Relaxed surfaces of BeAl2SiN4 (I-42m)

Miller indices refer to the conventional cell with roughly a = 4.2 Å, c = 8.5 Å. A slab's termination, or an adsorbate's site, needn't be the most stable one. Unless it was free, the lattice is the bulk crystal's, which may come from another functional.

A (110) slab (8 Al, 4 Be, 16 N and 4 Si atoms), relaxed in r2SCAN with the first 16 atoms held:
32
Lattice="5.1709 0 0 -1.7265 4.8742 0 0 0 24.4035" pbc="T T F"
Be 0 0 9.944
N 1.69 0.68 9.944
Si 1.722 2.437 9.944
N 3.368 3.054 9.944
Al 2.585 0 11.436
Al -0.863 2.437 11.436
N 0.916 3.007 11.397
N 4.364 0.57 11.475
Si 0 0 12.928
N 1.645 0.617 12.928
Be 1.722 2.437 12.928
N 3.412 3.117 12.928
Al 2.585 0 14.42
N 4.364 0.57 14.382
Al -0.863 2.437 14.42
N 0.916 3.007 14.459
N 1.584 0.703 6.973
N 3.311 3.146 6.973
Be 1.862 2.338 7.217
Si -1.575 4.767 7.208
Al 2.574 0.002 8.388
N 4.321 0.6 8.409
Al 4.302 2.447 8.388
N 0.902 3.017 8.496
Si 1.723 2.437 15.934
N 1.685 0.68 15.951
N 3.366 3.059 15.951
Be -1.722 4.871 16.008
Al -0.735 2.298 17.26
N 0.887 3.027 17.327
Al 1.033 4.8 17.26
N 4.381 0.558 17.454

A (102) slab (14 Al, 7 Be, 28 N and 7 Si atoms), relaxed in r2SCAN:
56
Lattice="4.2203 0 0 0 11.9405 0 0 0 23.0104" pbc="T T F"
N 3.039 5.889 7.014
N 3.14 9.004 7.017
N 3.003 11.876 7.036
N 3.177 3.052 7.107
Al 2.238 1.566 7.199
Al 2.252 7.443 7.159
Be 2.328 4.475 7.264
Si 2.304 10.385 7.291
Al 4.197 5.957 8.418
N 1.031 10.399 8.448
Al 4.21 0.013 8.494
N 0.984 1.561 8.524
Si 4.198 3.014 8.474
N 1.021 4.404 8.49
Be 0.008 8.912 8.507
N 1.041 7.514 8.573
N 3.176 2.954 9.95
Be 2.109 1.516 10.026
Al 2.099 4.496 10.015
N 3.143 6.045 10.04
Si 2.092 7.445 10.012
N 3.113 8.891 9.981
N 3.178 0.023 10.073
Al 2.09 10.441 10.053
N 1.068 7.436 11.434
Si 4.2 0.004 11.505
N 1.002 1.429 11.463
Al 4.198 3.008 11.5
Be 4.192 5.974 11.505
Al 4.198 8.94 11.51
N 1.002 10.519 11.547
N 1.068 4.512 11.577
N 3.178 11.925 12.938
Al 2.09 1.507 12.958
N 3.113 3.057 13.029
Si 2.092 4.503 12.999
N 3.143 5.903 12.971
Al 2.099 7.452 12.996
Be 2.109 10.432 12.984
N 3.176 8.994 13.061
N 1.041 4.434 14.437
Be 0.008 3.036 14.503
N 1.021 7.544 14.52
Si 4.198 8.934 14.537
N 0.984 10.387 14.487
Al 4.21 11.935 14.516
N 1.031 1.549 14.562
Al 4.197 5.991 14.592
Si 2.304 1.563 15.719
Be 2.328 7.473 15.747
Al 2.238 10.382 15.812
Al 2.252 4.505 15.851
N 3.177 8.896 15.903
N 3.003 0.072 15.974
N 3.14 2.944 15.994
N 3.039 6.059 15.996

A (101) slab (12 Al, 6 Be, 24 N and 6 Si atoms), relaxed in r2SCAN with the first 18 atoms held:
48
Lattice="5.1709 0 0 -1.7265 7.7058 0 0 0 25.2456" pbc="T T F"
Be 3.449 0.77 10.735
Be 0 4.623 10.735
N 1.759 0.34 11.262
N 3.481 4.192 11.262
Al 0.863 1.925 11.679
Al 2.585 5.778 11.679
N 4.255 1.595 12.145
N 0.807 5.448 12.145
Si 3.449 3.081 12.623
Si 0 6.934 12.623
N 1.803 2.691 13.1
N 3.526 6.544 13.1
Al 4.312 0.384 13.567
Al 0.863 4.237 13.567
N 4.255 3.846 13.984
N 0.807 7.699 13.984
Be 1.727 1.54 14.51
Be 3.449 5.392 14.51
Be 4.928 0.329 7.401
N -0.179 3.164 7.398
N 1.831 7.365 7.458
Al 2.635 1.095 8.037
Al -0.792 4.715 7.968
N 0.863 0.84 8.39
N 2.648 4.788 8.418
Si -0.031 2.362 8.838
Si 1.784 6.187 8.778
N 0.122 5.787 9.209
N 3.5 1.916 9.406
Al 2.57 3.52 9.759
Al -0.85 7.261 9.811
N 0.802 3.096 10.209
N 2.529 6.964 10.214
N 0.053 1.129 15.047
N 1.784 4.969 15.027
Al 0.846 6.526 15.417
Al 4.332 2.708 15.502
N -0.935 6.203 15.844
N 2.542 2.399 16.026
Si 0.074 0.018 16.428
Si 1.695 3.896 16.459
N 0.074 3.595 16.841
N 1.807 7.387 16.847
Al -1.003 4.953 17.186
Al 2.367 1.058 17.275
N 0.85 0.405 17.847
N 2.482 4.733 17.783
Be 2.06 6.194 17.828

A (111) slab (16 Al, 8 Be, 32 N and 8 Si atoms), relaxed in r2SCAN with the first 24 atoms held:
64
Lattice="5.9684 0 0 -2.9842 8.9575 0 0 0 25.1015" pbc="T T F"
Al -1.492 5.475 10.77
Al 1.492 5.475 10.77
N 2.984 6.548 11.107
N 0 6.522 11.181
Be 0 2.988 11.473
Si 2.984 2.988 11.473
N 1.531 3.919 11.802
N 4.437 3.919 11.802
Al 1.492 0.5 12.176
Al 4.476 0.5 12.176
N 2.984 1.572 12.514
N 0 1.546 12.587
Si 0 6.969 12.88
Be 2.984 6.969 12.88
N -1.453 7.901 13.209
N 1.453 7.901 13.209
Al -1.492 4.481 13.583
Al 1.492 4.481 13.583
N 0 5.554 13.921
N 2.984 5.528 13.994
Si 0 1.993 14.287
Be 2.984 1.993 14.287
N 1.453 2.925 14.616
N 4.515 2.925 14.616
N 0 5.199 7.096
Be 0 0.004 7.508
N 1.49 0.787 7.522
N 4.479 0.787 7.522
Si 2.984 0.063 7.583
Al -1.364 6.309 7.896
Al 1.364 6.309 7.896
N 2.984 7.352 8.195
N 0 7.513 8.363
Si 0 4.164 8.539
Be 2.984 4.023 9.075
N -1.563 4.856 9.056
N 1.563 4.856 9.056
Al 1.464 1.531 9.237
Al 4.504 1.531 9.237
N 0 2.632 9.465
N 2.984 2.507 9.768
Si 2.984 7.924 10.012
Be 0 7.981 10.096
N -1.554 8.912 10.351
N 1.554 8.912 10.351
Al -1.477 8.449 14.99
Al 1.477 8.449 14.99
N 0 0.553 15.285
N 2.984 0.54 15.372
Si 2.984 5.923 15.724
Be 0 5.956 15.72
N -1.545 6.901 16.062
N 1.545 6.901 16.062
Al 1.525 3.474 16.502
Al 4.444 3.474 16.502
N 0 4.487 16.506
N 2.984 4.535 16.695
Be 0 1.267 16.899
Si 2.984 0.953 17.136
N 1.493 1.796 17.33
N 4.476 1.796 17.33
Al -1.616 7.636 17.768
Al 1.616 7.636 17.768
N 0 8.422 18.078

A (110) slab (16 Al, 8 Be, 32 N and 8 Si atoms), relaxed in r2SCAN:
64
Lattice="5.9684 0 0 0 8.4458 0 0 0 25.8567" pbc="T T F"
N 1.502 3.382 7.012
N 4.466 3.382 7.012
Si 2.984 4.119 7.088
Be 0 4.031 7.216
N 2.984 5.76 7.641
Al 1.468 1.979 8.278
Al 4.501 1.979 8.278
Al 1.488 6.384 8.448
Al 4.481 6.384 8.448
N 0 0.945 8.493
N 2.984 1.009 8.547
N 0 5.295 8.453
Be 0 0.042 9.854
Si 2.984 0.031 9.913
N 1.473 3.266 9.92
N 4.495 3.266 9.92
N 1.559 7.426 9.929
N 4.409 7.426 9.929
Si 0 4.218 9.96
Be 2.984 3.99 10.256
N 2.984 0.965 11.419
Al 1.482 2.08 11.403
Al 4.487 2.08 11.403
N 0 5.212 11.394
Al 1.495 6.318 11.437
Al 4.473 6.318 11.437
N 0 0.965 11.475
N 2.984 5.174 11.489
N 1.527 3.209 12.924
N 4.441 3.209 12.924
Be 0 4.212 12.936
N 1.457 7.431 12.933
N 4.511 7.431 12.933
Si 0 8.413 12.896
Be 2.984 8.435 12.921
Si 2.984 4.19 12.961
N 0 0.951 14.368
Al 1.489 2.095 14.419
Al 4.48 2.095 14.419
N 0 5.188 14.438
N 2.984 5.188 14.381
N 2.984 0.989 14.462
Al 1.503 6.303 14.454
Al 4.466 6.303 14.454
Be 0 8.213 15.6
N 1.425 3.203 15.928
N 4.543 3.203 15.928
Si 0 4.254 15.944
N 1.511 7.489 15.937
N 4.458 7.489 15.937
Si 2.984 8.441 15.897
Be 2.984 4.265 16.002
N 0 5.232 17.31
N 2.984 1.072 17.403
Al 1.496 2.161 17.409
Al 4.472 2.161 17.409
N 2.984 5.168 17.363
Al 1.517 6.202 17.578
Al 4.452 6.202 17.578
N 0 1.537 18.216
Be 2.984 8.254 18.641
N 1.482 7.605 18.845
N 4.486 7.605 18.845
Si 0 8.342 18.769
